Relaxed structures: Fm-3m ScAs(100) on F-43m InP(110)

10 cells of ScAs(100) on 6 of InP(110), with [021] along [001]; the film is strained by +2.1% and −3.8% in the plane and +0.5% along its normal. The learned potential PET-MAD placed the film on the substrate, for up to three pairs of terminations. DFT then relaxed up to 6 Å on each side of the interface, with the rest of the substrate held and the rest of the film rigid, and the same atoms of each slab alone.

The interface (50 As, 66 In, 66 P and 50 Sc atoms), relaxed in r2SCAN+rVV10:
232
Lattice="0 11.772 0 -12.4861 0 0 0 0 48" pbc="T T F"
P -10.407 4.235 6.668
P -6.245 4.235 6.668
P -2.083 4.235 6.668
P -10.407 10.121 6.668
P -6.245 10.121 6.668
P -2.083 10.121 6.668
In -8.327 5.468 7.329
In -4.165 5.468 7.329
In -0.003 5.468 7.329
In -8.327 11.354 7.329
In -4.165 11.354 7.329
In -0.003 11.354 7.329
In -10.403 2.93 8.889
In -6.24 2.93 8.889
In -2.079 2.93 8.889
In -10.403 8.816 8.889
In -6.24 8.816 8.889
In -2.079 8.816 8.889
P -12.484 1.466 8.989
P -8.322 1.466 8.989
P -4.16 1.466 8.989
P -12.484 7.352 8.989
P -8.322 7.352 8.989
P -4.16 7.352 8.989
P -10.404 4.383 11.023
P -6.242 4.383 11.023
P -2.08 4.383 11.023
P -10.404 10.269 11.023
P -6.242 10.269 11.023
P -2.08 10.269 11.023
In -12.484 5.865 11.083
In -8.322 5.865 11.083
In -4.16 5.865 11.083
In -12.484 11.752 11.083
In -8.322 11.752 11.083
In -4.16 11.752 11.083
P -8.324 1.472 13.129
P -4.162 1.472 13.129
P 0 1.472 13.129
In -10.405 2.943 13.129
In -6.243 2.943 13.129
In -2.081 2.943 13.129
P -8.324 7.358 13.129
P -4.162 7.358 13.129
P 0 7.358 13.129
In -10.405 8.829 13.129
In -6.243 8.829 13.129
In -2.081 8.829 13.129
In -8.324 0 15.21
In -4.162 0 15.21
In 0 0 15.21
P -10.405 4.415 15.21
P -6.243 4.415 15.21
P -2.081 4.415 15.21
In -8.324 5.886 15.21
In -4.162 5.886 15.21
In 0 5.886 15.21
P -10.405 10.3 15.21
P -6.243 10.3 15.21
P -2.081 10.3 15.21
P -8.324 1.472 17.291
P -4.162 1.472 17.291
P 0 1.472 17.291
In -10.405 2.943 17.291
In -6.243 2.943 17.291
In -2.081 2.943 17.291
P -8.324 7.358 17.291
P -4.162 7.358 17.291
P 0 7.358 17.291
In -10.405 8.829 17.291
In -6.243 8.829 17.291
In -2.081 8.829 17.291
In -8.324 0 19.372
In -4.162 0 19.372
In 0 0 19.372
P -10.405 4.415 19.372
P -6.243 4.415 19.372
P -2.081 4.415 19.372
In -8.324 5.886 19.372
In -4.162 5.886 19.372
In 0 5.886 19.372
P -10.405 10.3 19.372
P -6.243 10.3 19.372
P -2.081 10.3 19.372
P -8.324 1.472 21.453
P -4.162 1.472 21.453
P 0 1.472 21.453
In -10.405 2.943 21.453
In -6.243 2.943 21.453
In -2.081 2.943 21.453
P -8.324 7.358 21.453
P -4.162 7.358 21.453
P 0 7.358 21.453
In -10.405 8.829 21.453
In -6.243 8.829 21.453
In -2.081 8.829 21.453
P -10.4 4.422 23.546
P -6.198 4.486 23.463
P -2.014 4.451 23.499
In -8.304 5.885 23.522
P -10.436 10.279 23.509
In -8.362 11.746 23.52
In -4.228 11.733 23.499
In -0.031 11.737 23.529
In -12.449 5.947 23.571
In -4.095 5.93 23.584
P -6.288 10.257 23.553
P -2.134 10.283 23.577
P -4.227 1.628 25.4
P -8.4 1.522 25.534
In -2.054 2.884 25.49
In -6.383 3.025 25.502
In -10.539 2.926 25.618
P -8.217 7.339 25.608
In -10.269 8.809 25.573
P -0.026 1.333 25.675
P -12.467 7.456 25.664
In -6.119 8.837 25.684
In -2.081 8.864 25.716
P -4.116 7.3 25.779
In -3.93 0.334 27.498
In -8.715 5.738 27.508
In -0.394 5.762 27.514
In -7.96 11.736 27.468
P -2.317 4.157 27.602
In -4.484 5.429 27.556
P -5.822 10.432 27.616
P -10.78 4.358 27.682
P -9.925 10.141 27.654
In -11.994 11.597 27.733
P -6.653 4.157 27.753
P -1.912 10.491 27.817
As -2.511 9.633 29.92
As -3.864 1.406 29.995
As -9.969 7.238 30.087
As -7.641 0.329 30.185
As -0.054 2.541 30.196
Sc -6.338 2.71 30.209
Sc -2.48 3.753 30.24
As -1.24 6.173 30.168
As -6.328 8.396 30.248
Sc -8.864 9.638 30.232
Sc -5.226 10.781 30.223
Sc -11.19 4.86 30.313
As -4.934 5.016 30.348
Sc -1.32 0.263 30.415
As -8.761 3.751 30.409
Sc -12.438 8.446 30.407
As -11.349 10.88 30.41
Sc -10.082 1.469 30.507
Sc -7.49 6.092 30.505
Sc -3.813 7.334 30.451
As -1.333 0.258 33.046
Sc -3.816 1.433 33.045
As -6.256 2.617 32.98
Sc -0.062 2.62 33.049
As -2.526 3.778 32.99
As -11.275 4.955 33.035
Sc -10.007 7.306 33.042
As -3.744 7.349 33.043
Sc -6.296 8.512 33.035
As -0.04 8.498 33.026
As -8.794 9.682 32.983
As -5.035 10.853 32.964
Sc -7.535 0.265 33.055
As -10.037 1.433 33.095
Sc -8.771 3.79 33.098
Sc -4.992 4.963 33.091
As -7.52 6.143 33.1
Sc -1.246 6.127 33.053
Sc -2.538 9.7 33.138
Sc -11.289 10.857 33.117
As -7.529 0.262 35.781
Sc -1.286 0.262 35.781
Sc -10.026 1.439 35.781
As -3.783 1.439 35.781
Sc -6.281 2.616 35.781
As -0.037 2.616 35.781
As -8.778 3.793 35.781
Sc -2.535 3.793 35.781
Sc -11.275 4.97 35.781
As -5.032 4.97 35.781
Sc -7.529 6.148 35.781
As -1.286 6.148 35.781
As -10.026 7.325 35.781
Sc -3.783 7.325 35.781
As -6.281 8.502 35.781
Sc -0.037 8.502 35.781
Sc -8.778 9.679 35.781
As -2.535 9.679 35.781
As -11.275 10.856 35.781
Sc -5.032 10.856 35.781
Sc -7.525 0.265 38.529
As -1.286 0.264 38.507
As -10.026 1.441 38.507
Sc -3.779 1.442 38.529
As -6.28 2.618 38.507
Sc -0.033 2.619 38.529
Sc -8.774 3.796 38.529
As -2.535 3.795 38.507
As -11.275 4.973 38.507
Sc -5.028 4.973 38.529
As -7.529 6.15 38.507
Sc -1.282 6.151 38.529
Sc -10.022 7.328 38.529
As -3.783 7.327 38.507
Sc -6.276 8.505 38.529
As -0.037 8.504 38.507
As -8.778 9.681 38.507
Sc -2.53 9.682 38.529
Sc -11.271 10.86 38.529
As -5.032 10.858 38.507
Sc -1.284 0.267 41.156
Sc -10.024 1.444 41.156
Sc -6.279 2.622 41.156
Sc -2.533 3.799 41.156
Sc -11.273 4.976 41.156
Sc -7.527 6.153 41.156
Sc -3.781 7.331 41.156
Sc -0.035 8.508 41.156
Sc -8.776 9.685 41.156
Sc -5.03 10.862 41.156
As -7.525 0.265 41.347
As -3.779 1.442 41.347
As -0.033 2.619 41.347
As -8.774 3.796 41.347
As -5.028 4.974 41.347
As -1.282 6.151 41.347
As -10.022 7.328 41.347
As -6.277 8.505 41.347
As -2.531 9.682 41.347
As -11.271 10.86 41.347

The strained slab of Fm-3m ScAs(100) alone (50 As and 50 Sc atoms), relaxed in r2SCAN+rVV10:
100
Lattice="0 11.772 0 -12.4861 0 0 0 0 25.6" pbc="T T F"
As -7.53 0.258 7.239
As -3.784 1.435 7.237
As -0.038 2.612 7.237
As -8.778 3.789 7.237
As -5.032 4.966 7.237
As -1.286 6.144 7.237
As -10.028 7.322 7.237
As -6.281 8.498 7.237
As -2.535 9.676 7.237
As -11.277 10.853 7.238
Sc -1.29 0.262 7.427
Sc -10.03 1.438 7.428
Sc -6.284 2.616 7.428
Sc -2.538 3.793 7.427
Sc -11.278 4.97 7.427
Sc -7.532 6.148 7.427
Sc -3.786 7.324 7.427
Sc -0.041 8.503 7.428
Sc -8.782 9.678 7.428
Sc -5.035 10.856 7.428
Sc -7.533 0.258 10.048
Sc -3.787 1.434 10.048
Sc -0.041 2.612 10.049
Sc -8.782 3.789 10.049
Sc -5.034 4.966 10.049
Sc -1.29 6.143 10.049
Sc -10.031 7.321 10.048
Sc -6.285 8.497 10.049
Sc -2.539 9.675 10.049
Sc -11.28 10.852 10.05
As -1.29 0.257 10.074
As -10.03 1.434 10.074
As -6.284 2.611 10.074
As -2.538 3.788 10.073
As -11.279 4.966 10.073
As -7.534 6.143 10.073
As -3.787 7.32 10.073
As -0.042 8.497 10.074
As -8.781 9.675 10.075
As -5.036 10.851 10.074
As -7.532 0.255 12.798
Sc -1.289 0.255 12.798
Sc -10.029 1.433 12.798
As -3.786 1.433 12.798
Sc -6.284 2.61 12.798
As -0.041 2.61 12.798
As -8.781 3.787 12.798
Sc -2.538 3.787 12.798
Sc -11.278 4.964 12.798
As -5.035 4.964 12.798
Sc -7.532 6.141 12.798
As -1.289 6.141 12.798
As -10.029 7.319 12.798
Sc -3.786 7.319 12.798
As -6.284 8.496 12.798
Sc -0.041 8.496 12.798
Sc -8.781 9.673 12.798
As -2.538 9.673 12.798
As -11.278 10.85 12.798
Sc -5.035 10.85 12.798
Sc -7.528 0.259 15.546
As -1.289 0.258 15.524
As -10.029 1.435 15.524
Sc -3.782 1.436 15.546
As -6.283 2.612 15.524
Sc -0.036 2.613 15.546
Sc -8.777 3.79 15.546
As -2.538 3.789 15.524
As -11.278 4.966 15.524
Sc -5.031 4.967 15.546
As -7.532 6.144 15.524
Sc -1.285 6.144 15.546
Sc -10.025 7.322 15.546
As -3.786 7.321 15.524
Sc -6.279 8.499 15.546
As -0.04 8.498 15.524
As -8.781 9.675 15.524
Sc -2.533 9.676 15.546
Sc -11.274 10.853 15.546
As -5.035 10.852 15.524
Sc -1.287 0.261 18.173
Sc -10.027 1.438 18.173
Sc -6.282 2.616 18.173
Sc -2.536 3.793 18.173
Sc -11.276 4.97 18.173
Sc -7.53 6.147 18.173
Sc -3.784 7.324 18.173
Sc -0.038 8.502 18.173
Sc -8.779 9.679 18.173
Sc -5.033 10.856 18.173
As -7.528 0.259 18.363
As -3.782 1.436 18.363
As -0.036 2.613 18.363
As -8.777 3.79 18.363
As -5.031 4.967 18.363
As -1.285 6.145 18.363
As -10.025 7.322 18.363
As -6.279 8.499 18.363
As -2.534 9.676 18.363
As -11.274 10.853 18.363
